Relaxed structures: Pnma SrZnO2(001) on R-3m KTbS2(0001)

4 cells of SrZnO2(001) on 6 of KTbS2(0001), with [1-10] along [1-100]; the film is strained by +4.9% and +4.6% in the plane and −2.9% along its normal. The learned potential PET-MAD placed the film on the substrate, for up to three pairs of terminations. DFT then relaxed up to 6 Å on each side of the interface, with the rest of the substrate held and the rest of the film rigid, and the same atoms of each slab alone.

The interface (18 K, 64 O, 36 S, 32 Sr, 18 Tb and 32 Zn atoms), relaxed in r2SCAN+rVV10:
200
Lattice="-6.0574 -3.4972 0 6.0574 -10.4917 0 0 0 57.6" pbc="T T F"
K 1.992 -10.509 6.714
K -0.027 -7.011 6.714
K -2.046 -3.514 6.714
S 2.008 -8.165 8.549
S -0.011 -4.668 8.549
S -2.03 -1.171 8.549
S 0.006 -11.652 8.587
S -2.013 -8.155 8.587
S -4.032 -4.658 8.587
Tb 4.054 -9.319 10.02
Tb 2.035 -5.822 10.02
Tb 0.015 -2.325 10.02
Tb -0.022 -9.338 10.07
Tb -2.041 -5.841 10.07
Tb -4.061 -2.344 10.07
S 2.035 -10.481 11.529
S 6.04 -10.5 11.531
S 0.015 -6.984 11.529
S 4.021 -7.003 11.531
S -2.004 -3.486 11.529
S 2.002 -3.506 11.531
K 0 -11.657 13.659
K -2.019 -8.16 13.659
K 2.019 -8.16 13.659
K -4.038 -4.663 13.659
K 0 -4.663 13.659
K -2.019 -1.166 13.659
S 0 -9.326 15.808
S 4.038 -9.326 15.808
S -2.019 -5.829 15.808
S 2.019 -5.829 15.808
S -4.038 -2.332 15.808
S 0 -2.332 15.808
Tb 2.019 -10.492 17.297
Tb 0 -6.995 17.297
Tb 4.038 -6.994 17.297
Tb -2.019 -3.497 17.297
Tb 2.019 -3.497 17.297
Tb 0 0 17.297
S 0 -11.657 18.787
S -2.019 -8.16 18.787
S 2.019 -8.16 18.787
S -4.038 -4.663 18.787
S 0 -4.663 18.787
S -2.019 -1.166 18.787
K 0 -9.326 20.936
K 4.038 -9.326 20.936
K -2.019 -5.829 20.936
K 2.019 -5.829 20.936
K -4.038 -2.332 20.936
K 0 -2.332 20.936
S -2.002 -10.487 23.103
S 2.005 -10.496 23.113
S 6.037 -10.479 23.076
S -4.027 -7.011 23.07
S -0.002 -6.993 23.103
S -2.011 -3.503 23.07
Tb -4.048 -4.678 24.491
Tb -0.023 -11.674 24.614
Tb -2.017 -8.146 24.613
Tb 2.045 -8.148 24.581
Tb 0.007 -4.649 24.603
Tb -2.015 -1.175 24.605
S 2.057 -5.805 26.029
S -4.039 -2.397 26.032
S -0.011 -2.335 26.026
S -0.005 -9.298 26.103
S 4.036 -9.335 26.131
S -2.034 -5.802 26.135
K 1.928 -10.617 27.885
K 0.212 -6.861 27.94
K -4.277 -4.707 28.049
O -4.472 -2.968 30.421
O 1.588 -9.971 30.456
O 1.417 -6.458 30.464
O 1.57 -2.91 30.469
Zn 1.085 -11.724 31.022
Zn 1.061 -8.24 31.021
Zn 1.055 -4.662 30.962
Zn -4.972 -4.678 31.096
Sr -2.25 -9.95 31.205
Sr 3.905 -9.941 31.307
Sr -2.187 -6.448 31.327
Sr -2.167 -2.941 31.289
O -0.539 -11.684 32.193
O -0.558 -8.242 32.194
O -0.541 -4.675 32.211
O -0.535 -1.191 32.238
O 2.612 -11.701 32.617
O 2.61 -8.185 32.589
O -3.451 -4.684 32.633
O 2.606 -4.72 32.59
Sr 0.974 -9.947 33.633
Sr 0.968 -6.445 33.608
Sr 0.982 -2.962 33.647
Sr -5.077 -2.942 33.669
Zn -1.894 -8.232 33.755
Zn 4.167 -8.174 33.755
Zn -1.885 -4.688 33.775
Zn -1.895 -1.199 33.782
O -1.49 -6.458 34.649
O -1.477 -9.952 34.691
O 4.567 -9.932 34.668
O -1.48 -2.946 34.689
O 1.317 -11.692 35.631
O 1.317 -8.195 35.631
O -4.741 -4.698 35.631
O 1.317 -4.697 35.631
Sr -1.264 -11.694 36.619
Zn 1.651 -9.942 36.588
Sr -1.264 -8.197 36.619
Zn 1.651 -6.445 36.588
Sr -1.264 -4.7 36.619
Zn -4.406 -2.948 36.588
Zn 1.651 -2.948 36.588
Sr -1.264 -1.202 36.619
O 3.189 -9.957 37.807
O -2.868 -6.46 37.807
O 3.189 -6.46 37.807
O -2.868 -2.963 37.807
O 0.161 -13.453 37.986
O 0.161 -9.956 37.986
O 0.161 -6.459 37.986
O 0.161 -2.962 37.986
Sr 1.767 -11.693 39.173
Zn -1.377 -9.944 39.205
Zn 4.68 -9.944 39.205
Sr 1.766 -8.196 39.173
Zn -1.377 -6.446 39.205
Sr -4.291 -4.699 39.173
Sr 1.766 -4.699 39.173
Zn -1.377 -2.949 39.205
O -1.714 -8.196 40.161
O 4.344 -8.196 40.161
O -1.714 -4.699 40.161
O -1.714 -1.202 40.161
O 1.465 -9.97 41.125
O 1.465 -6.473 41.125
O -4.593 -2.976 41.125
O 1.465 -2.975 41.125
Zn 1.132 -11.722 42.081
Sr -2.01 -9.967 42.114
Sr 4.048 -9.967 42.114
Zn 1.132 -8.225 42.081
Sr -2.009 -6.47 42.114
Zn -4.925 -4.728 42.081
Zn 1.132 -4.728 42.081
Sr -2.01 -2.973 42.114
O -0.407 -11.709 43.299
O -0.407 -8.212 43.299
O -0.407 -4.715 43.299
O -0.407 -1.217 43.299
O 2.622 -11.711 43.481
O 2.622 -8.214 43.481
O -3.436 -4.717 43.481
O 2.622 -4.717 43.481
Sr 1.019 -9.97 44.667
Zn -1.896 -8.223 44.699
Zn 4.161 -8.223 44.699
Sr 1.019 -6.472 44.667
Zn -1.896 -4.726 44.699
Sr -5.039 -2.975 44.667
Sr 1.019 -2.975 44.667
Zn -1.896 -1.229 44.699
O -1.563 -9.969 45.655
O 4.494 -9.969 45.655
O -1.563 -6.471 45.655
O -1.563 -2.974 45.655
O 1.254 -11.709 46.607
O 1.254 -8.212 46.607
O -4.803 -4.715 46.607
O 1.254 -4.715 46.607
Zn 1.656 -9.96 47.514
Zn 1.656 -6.463 47.514
Zn -4.402 -2.966 47.514
Zn 1.656 -2.966 47.514
Sr -1.201 -11.706 47.673
Sr -1.202 -8.208 47.673
Sr -1.202 -4.711 47.673
Sr -1.202 -1.214 47.673
O 3.221 -9.959 48.66
O -2.837 -6.461 48.66
O 3.221 -6.461 48.66
O -2.837 -2.964 48.66
O 0.317 -13.459 49.072
O 0.317 -9.962 49.072
O 0.317 -6.464 49.072
O 0.317 -2.967 49.072
Sr 1.995 -11.71 49.959
Sr 1.995 -8.213 49.959
Sr -4.062 -4.716 49.959
Sr 1.995 -4.716 49.959
Zn -1.266 -9.958 50.3
Zn 4.792 -9.958 50.3
Zn -1.266 -6.46 50.3
Zn -1.266 -2.963 50.3
O -1.751 -8.21 50.818
O 4.306 -8.21 50.818
O -1.752 -4.713 50.818
O -1.752 -1.216 50.818

The strained slab of Pnma SrZnO2(001) alone (64 O, 32 Sr and 32 Zn atoms), relaxed in r2SCAN+rVV10:
128
Lattice="-6.0574 -3.4972 0 6.0574 -10.4917 0 0 0 33.6" pbc="T T F"
O 1.551 -9.952 6.621
O 1.547 -6.455 6.622
O -4.51 -2.958 6.622
O 1.55 -2.958 6.621
Zn 1.053 -11.7 7.142
Zn 1.053 -8.204 7.142
Zn -5.004 -4.707 7.142
Zn 1.053 -4.706 7.142
Sr -2.217 -9.953 7.488
Sr 3.844 -9.953 7.489
Sr -2.214 -6.456 7.489
Sr -2.217 -2.958 7.488
O -0.548 -11.701 8.357
O -0.548 -8.205 8.357
O -0.548 -4.706 8.357
O -0.548 -1.21 8.357
O 2.608 -11.701 8.787
O 2.608 -8.203 8.787
O -3.45 -4.706 8.787
O 2.608 -4.707 8.787
Sr 0.976 -9.951 9.784
Sr 0.976 -6.454 9.784
Sr -5.082 -2.957 9.784
Sr 0.976 -2.957 9.784
Zn -1.887 -8.205 9.937
Zn 4.17 -8.204 9.937
Zn -1.887 -4.706 9.937
Zn -1.887 -1.21 9.937
O -1.468 -9.953 10.832
O 4.589 -9.953 10.831
O -1.468 -6.456 10.831
O -1.468 -2.959 10.832
O 1.34 -11.702 11.79
O 1.34 -8.205 11.79
O -4.717 -4.708 11.79
O 1.34 -4.708 11.79
Zn 1.675 -9.953 12.747
Zn 1.675 -6.456 12.747
Zn -4.383 -2.958 12.747
Zn 1.675 -2.958 12.747
Sr -1.24 -11.704 12.778
Sr -1.24 -8.207 12.778
Sr -1.24 -4.71 12.778
Sr -1.24 -1.213 12.778
O 3.212 -9.968 13.966
O -2.845 -6.471 13.966
O 3.213 -6.471 13.966
O -2.845 -2.973 13.966
O 0.184 -13.464 14.144
O 0.184 -9.966 14.144
O 0.184 -6.469 14.144
O 0.184 -2.972 14.144
Sr 1.79 -11.703 15.332
Sr 1.79 -8.206 15.332
Sr -4.268 -4.709 15.332
Sr 1.79 -4.709 15.332
Zn -1.354 -9.954 15.364
Zn 4.703 -9.954 15.364
Zn -1.354 -6.457 15.364
Zn -1.354 -2.96 15.364
O -1.69 -8.207 16.32
O 4.367 -8.207 16.32
O -1.69 -4.71 16.32
O -1.69 -1.212 16.32
O 1.488 -9.98 17.283
O 1.488 -6.483 17.283
O -4.569 -2.986 17.283
O 1.488 -2.986 17.283
Zn 1.156 -11.732 18.239
Zn 1.156 -8.235 18.239
Zn -4.902 -4.738 18.239
Zn 1.156 -4.738 18.239
Sr -1.986 -9.977 18.273
Sr 4.071 -9.977 18.273
Sr -1.986 -6.48 18.273
Sr -1.986 -2.983 18.273
O -0.384 -11.719 19.457
O -0.384 -8.222 19.457
O -0.384 -4.725 19.457
O -0.384 -1.228 19.457
O 2.645 -11.722 19.64
O 2.645 -8.225 19.64
O -3.413 -4.727 19.64
O 2.645 -4.727 19.64
Sr 1.042 -9.98 20.825
Sr 1.042 -6.483 20.825
Sr -5.015 -2.985 20.825
Sr 1.042 -2.985 20.825
Zn -1.873 -8.234 20.857
Zn 4.184 -8.234 20.857
Zn -1.873 -4.737 20.857
Zn -1.873 -1.239 20.857
O -1.54 -9.979 21.814
O 4.518 -9.979 21.814
O -1.54 -6.482 21.814
O -1.54 -2.985 21.814
O 1.277 -11.72 22.766
O 1.277 -8.222 22.766
O -4.78 -4.725 22.766
O 1.277 -4.725 22.766
Zn 1.679 -9.97 23.672
Zn 1.679 -6.473 23.672
Zn -4.378 -2.976 23.672
Zn 1.679 -2.976 23.672
Sr -1.178 -11.716 23.832
Sr -1.178 -8.219 23.832
Sr -1.178 -4.722 23.832
Sr -1.178 -1.224 23.832
O 3.244 -9.969 24.819
O -2.813 -6.472 24.819
O 3.244 -6.472 24.819
O -2.813 -2.975 24.819
O 0.34 -13.469 25.23
O 0.34 -9.972 25.23
O 0.34 -6.475 25.23
O 0.34 -2.978 25.23
Sr 2.018 -11.72 26.117
Sr 2.018 -8.223 26.117
Sr -4.039 -4.726 26.117
Sr 2.018 -4.726 26.117
Zn -1.243 -9.968 26.458
Zn 4.815 -9.968 26.458
Zn -1.242 -6.471 26.458
Zn -1.242 -2.974 26.458
O -1.728 -8.22 26.977
O 4.329 -8.22 26.977
O -1.728 -4.723 26.977
O -1.728 -1.226 26.977
